Relaxed structures from a DFT study of H2S adsorbed on GaN(0001), with three F for every four top Ga atoms

They can include metastable forms and reference structures, such as a clean host or a free molecule. Learned potentials proposed many of the starting structures, and made any amorphous part.

A slab (F9Ga48H11N48S), relaxed in r2SCAN+rVV10 with the first 57 atoms held:
117
Lattice="11.0056 0 0 -5.5028 9.5311 0 0 0 28" pbc="T T F"
H 1.827 0.012 5
H -0.903 1.589 5
H 1.827 3.165 5
H 7.33 3.189 5
H 4.599 4.766 5
H 7.33 6.342 5
H 1.827 6.366 5
H -0.903 7.943 5
H 1.827 9.519 5
N 7.339 0.003 6.02
N 4.586 1.589 5.953
N 10.085 1.589 6.02
N 1.836 3.18 6.02
N 7.339 3.174 6.02
N -0.917 4.766 5.953
N 4.582 4.766 6.02
N -3.667 6.357 6.02
N 1.836 6.351 6.02
N -0.921 7.943 6.02
N 4.586 7.943 5.953
N -3.667 9.528 6.02
Ga 3.708 0.068 6.603
Ga 0.917 1.589 6.64
Ga 6.341 1.589 6.603
Ga 3.708 3.109 6.603
Ga -1.795 3.245 6.603
Ga 0.839 4.766 6.603
Ga 6.42 4.766 6.64
Ga -1.795 6.286 6.603
Ga 3.708 6.422 6.603
Ga 0.917 7.943 6.64
Ga 6.341 7.943 6.603
Ga 3.708 9.463 6.603
N 3.668 0 8.559
N 9.171 0 8.559
N 0.917 1.589 8.559
N 6.42 1.589 8.559
N -1.834 3.177 8.559
N 3.668 3.177 8.559
N 0.917 4.766 8.559
N 6.42 4.766 8.559
N -1.834 6.354 8.559
N 3.668 6.354 8.559
N -4.586 7.943 8.559
N 0.917 7.943 8.559
Ga 1.834 0 9.197
Ga 7.337 0 9.197
Ga -0.917 1.589 9.197
Ga 4.586 1.589 9.197
Ga 1.834 3.177 9.197
Ga 7.337 3.177 9.197
Ga -0.917 4.766 9.197
Ga 4.586 4.766 9.197
Ga -3.668 6.354 9.197
Ga 1.834 6.354 9.197
Ga -0.917 7.943 9.197
Ga 4.586 7.943 9.197
N 4.606 1.607 11.139
N 1.818 3.155 11.145
N -0.902 4.751 11.123
N 4.559 4.772 11.122
N 1.828 6.367 11.144
N 7.316 6.364 11.112
N -0.895 7.925 11.104
N -3.665 9.526 11.141
N 7.318 0.009 11.182
N -0.906 1.58 11.165
N 7.35 3.178 11.155
N 4.591 7.954 11.161
Ga 6.396 4.776 11.725
Ga -1.842 6.342 11.698
Ga -1.807 9.518 11.708
Ga 9.16 0.002 11.825
Ga 0.927 1.562 11.847
Ga 6.419 1.613 11.847
Ga -1.809 3.181 11.803
Ga 3.65 3.18 11.775
Ga 0.929 4.765 11.793
Ga 3.657 6.368 11.796
Ga -4.576 7.947 11.823
Ga 0.906 7.937 11.836
N 6.352 4.804 13.628
N -1.869 6.315 13.582
N -1.717 9.485 13.591
N 3.639 3.185 13.712
N 0.943 4.755 13.726
N 3.647 6.376 13.739
N 9.141 0.001 13.779
N 0.958 1.505 13.827
N -1.784 3.202 13.772
N -4.54 7.939 13.807
N 0.877 7.927 13.809
N 6.412 1.686 13.891
Ga 4.5 1.581 14.315
Ga 7.383 3.349 14.321
Ga -0.892 4.842 14.347
Ga 4.557 4.773 14.307
Ga -3.624 6.293 14.32
Ga -0.999 7.838 14.338
Ga 7.308 0.015 14.439
Ga -0.904 1.569 14.423
Ga 1.829 3.144 14.408
Ga 1.822 6.346 14.431
Ga 4.603 7.951 14.374
Ga -3.455 9.483 14.415
F 7.88 4.808 15.638
F -2.498 8.037 15.626
F 3.237 1.249 15.706
F -0.505 5.99 15.767
F 4.715 4.624 16.072
F 4.698 7.834 16.142
F 9.906 1.698 16.164
F 1.573 3.43 16.154
F 1.519 9.456 16.18
H 1.887 5.011 16.805
H 3.392 6.332 16.829
S 2.039 6.375 16.787

A slab (F9Ga48H11N48S), relaxed in r2SCAN+rVV10 with the first 57 atoms held:
117
Lattice="11.0056 0 0 -5.5028 9.5311 0 0 0 28" pbc="T T F"
H 1.827 0.012 5
H -0.903 1.589 5
H 1.827 3.165 5
H 7.33 3.189 5
H 4.599 4.766 5
H 7.33 6.342 5
H 1.827 6.366 5
H -0.903 7.943 5
H 1.827 9.519 5
N 7.339 0.003 6.02
N 4.586 1.589 5.953
N 10.085 1.589 6.02
N 1.836 3.18 6.02
N 7.339 3.174 6.02
N -0.917 4.766 5.953
N 4.582 4.766 6.02
N -3.667 6.357 6.02
N 1.836 6.351 6.02
N -0.921 7.943 6.02
N 4.586 7.943 5.953
N -3.667 9.528 6.02
Ga 3.708 0.068 6.603
Ga 0.917 1.589 6.64
Ga 6.341 1.589 6.603
Ga 3.708 3.109 6.603
Ga -1.795 3.245 6.603
Ga 0.839 4.766 6.603
Ga 6.42 4.766 6.64
Ga -1.795 6.286 6.603
Ga 3.708 6.422 6.603
Ga 0.917 7.943 6.64
Ga 6.341 7.943 6.603
Ga 3.708 9.463 6.603
N 3.668 0 8.559
N 9.171 0 8.559
N 0.917 1.589 8.559
N 6.42 1.589 8.559
N -1.834 3.177 8.559
N 3.668 3.177 8.559
N 0.917 4.766 8.559
N 6.42 4.766 8.559
N -1.834 6.354 8.559
N 3.668 6.354 8.559
N -4.586 7.943 8.559
N 0.917 7.943 8.559
Ga 1.834 0 9.197
Ga 7.337 0 9.197
Ga -0.917 1.589 9.197
Ga 4.586 1.589 9.197
Ga 1.834 3.177 9.197
Ga 7.337 3.177 9.197
Ga -0.917 4.766 9.197
Ga 4.586 4.766 9.197
Ga -3.668 6.354 9.197
Ga 1.834 6.354 9.197
Ga -0.917 7.943 9.197
Ga 4.586 7.943 9.197
N 1.85 0.029 11.124
N 4.6 1.601 11.149
N 10.098 1.564 11.149
N 7.333 3.166 11.116
N 4.58 4.758 11.126
N -3.655 6.372 11.104
N -0.907 7.947 11.137
N 4.571 7.92 11.145
N 7.344 0.005 11.162
N 1.823 3.188 11.159
N -0.939 4.767 11.155
N 1.822 6.344 11.16
Ga 6.432 4.774 11.701
Ga -4.576 7.964 11.71
Ga 3.687 0.012 11.787
Ga 0.924 1.594 11.82
Ga 6.428 1.6 11.834
Ga 9.155 3.149 11.767
Ga 3.666 3.176 11.81
Ga 0.883 4.763 11.828
Ga 3.658 6.32 11.8
Ga -1.841 6.378 11.787
Ga 0.919 7.947 11.807
Ga 3.677 9.508 11.821
N 6.463 4.822 13.578
N -4.553 7.996 13.612
N 3.709 0.025 13.716
N 9.129 3.1 13.691
N 0.919 7.948 13.742
N 0.934 1.591 13.774
N 6.457 1.625 13.801
N 3.664 3.195 13.756
N 0.803 4.766 13.809
N 3.655 6.269 13.784
N -1.874 6.417 13.764
N 3.713 9.443 13.809
Ga 1.877 0.008 14.335
Ga -1.098 4.732 14.3
Ga 7.253 6.39 14.304
Ga 4.676 7.816 14.269
Ga 7.359 0 14.4
Ga 4.607 1.627 14.415
Ga 10.096 1.56 14.388
Ga 1.821 3.197 14.42
Ga 7.3 3.299 14.415
Ga 4.712 4.709 14.367
Ga 1.798 6.337 14.392
Ga -0.905 7.981 14.388
F -2.596 4.643 15.638
F 5.69 6.545 15.595
F 5.717 3.656 15.682
F -3.55 8.974 16.023
F 9.974 1.743 16.131
F 4.371 1.336 16.166
F 1.916 3.326 16.165
F 1.781 6.461 16.156
F 1.777 9.495 16.167
S -0.921 7.962 16.747
H -1.089 9.34 16.725
H 0.433 8.024 16.836

A slab (F9Ga48H11N48S), relaxed in r2SCAN+rVV10 with the first 57 atoms held:
117
Lattice="11.0056 0 0 -5.5028 9.5311 0 0 0 28" pbc="T T F"
H 1.827 0.012 5
H -0.903 1.589 5
H 1.827 3.165 5
H 7.33 3.189 5
H 4.599 4.766 5
H 7.33 6.342 5
H 1.827 6.366 5
H -0.903 7.943 5
H 1.827 9.519 5
N 7.339 0.003 6.02
N 4.586 1.589 5.953
N 10.085 1.589 6.02
N 1.836 3.18 6.02
N 7.339 3.174 6.02
N -0.917 4.766 5.953
N 4.582 4.766 6.02
N -3.667 6.357 6.02
N 1.836 6.351 6.02
N -0.921 7.943 6.02
N 4.586 7.943 5.953
N -3.667 9.528 6.02
Ga 3.708 0.068 6.603
Ga 0.917 1.589 6.64
Ga 6.341 1.589 6.603
Ga 3.708 3.109 6.603
Ga -1.795 3.245 6.603
Ga 0.839 4.766 6.603
Ga 6.42 4.766 6.64
Ga -1.795 6.286 6.603
Ga 3.708 6.422 6.603
Ga 0.917 7.943 6.64
Ga 6.341 7.943 6.603
Ga 3.708 9.463 6.603
N 3.668 0 8.559
N 9.171 0 8.559
N 0.917 1.589 8.559
N 6.42 1.589 8.559
N -1.834 3.177 8.559
N 3.668 3.177 8.559
N 0.917 4.766 8.559
N 6.42 4.766 8.559
N -1.834 6.354 8.559
N 3.668 6.354 8.559
N -4.586 7.943 8.559
N 0.917 7.943 8.559
Ga 1.834 0 9.197
Ga 7.337 0 9.197
Ga -0.917 1.589 9.197
Ga 4.586 1.589 9.197
Ga 1.834 3.177 9.197
Ga 7.337 3.177 9.197
Ga -0.917 4.766 9.197
Ga 4.586 4.766 9.197
Ga -3.668 6.354 9.197
Ga 1.834 6.354 9.197
Ga -0.917 7.943 9.197
Ga 4.586 7.943 9.197
N 1.827 0.004 11.141
N 4.612 1.604 11.118
N 1.809 3.161 11.131
N 7.342 3.176 11.144
N -0.915 4.738 11.133
N 4.563 4.775 11.114
N -3.669 6.381 11.115
N -0.896 7.926 11.11
N 7.328 0.008 11.179
N 10.089 1.584 11.175
N 1.836 6.364 11.155
N 4.596 7.937 11.181
Ga 3.69 0.002 11.688
Ga 3.648 3.172 11.729
Ga 6.411 4.786 11.697
Ga -1.827 6.334 11.726
Ga 0.92 1.578 11.844
Ga 6.419 1.611 11.845
Ga 9.165 3.174 11.839
Ga 0.918 4.764 11.792
Ga 3.664 6.348 11.824
Ga 0.911 7.941 11.822
Ga -4.567 7.952 11.84
Ga 3.667 9.525 11.831
N 3.769 0.005 13.565
N 3.625 3.172 13.635
N 6.375 4.859 13.573
N -1.817 6.312 13.63
N 0.918 4.759 13.719
N 0.945 1.55 13.823
N 9.132 3.179 13.82
N 3.662 6.318 13.815
N 0.878 7.934 13.798
N -4.517 7.963 13.846
N 3.657 9.503 13.792
N 6.405 1.664 13.858
Ga 4.508 1.626 14.334
Ga 4.607 4.678 14.263
Ga -3.592 6.311 14.337
Ga -1.009 7.916 14.258
Ga 2.046 0.013 14.416
Ga 7.313 0.022 14.412
Ga 10.083 1.573 14.425
Ga 1.841 3.179 14.382
Ga 7.254 3.371 14.414
Ga -0.916 4.774 14.387
Ga 1.8 6.334 14.428
Ga 4.619 7.928 14.404
F -2.357 8.035 15.641
F 3.172 1.224 15.684
F 5.359 3.616 15.667
F 7.761 4.929 15.677
F -0.558 5.325 16.044
F 2.13 3.668 16.081
F -0.886 1.615 16.183
F 4.704 7.672 16.173
F 1.651 9.453 16.173
S 1.777 6.594 16.78
H 2.015 5.259 16.92
H 3.082 6.982 16.863
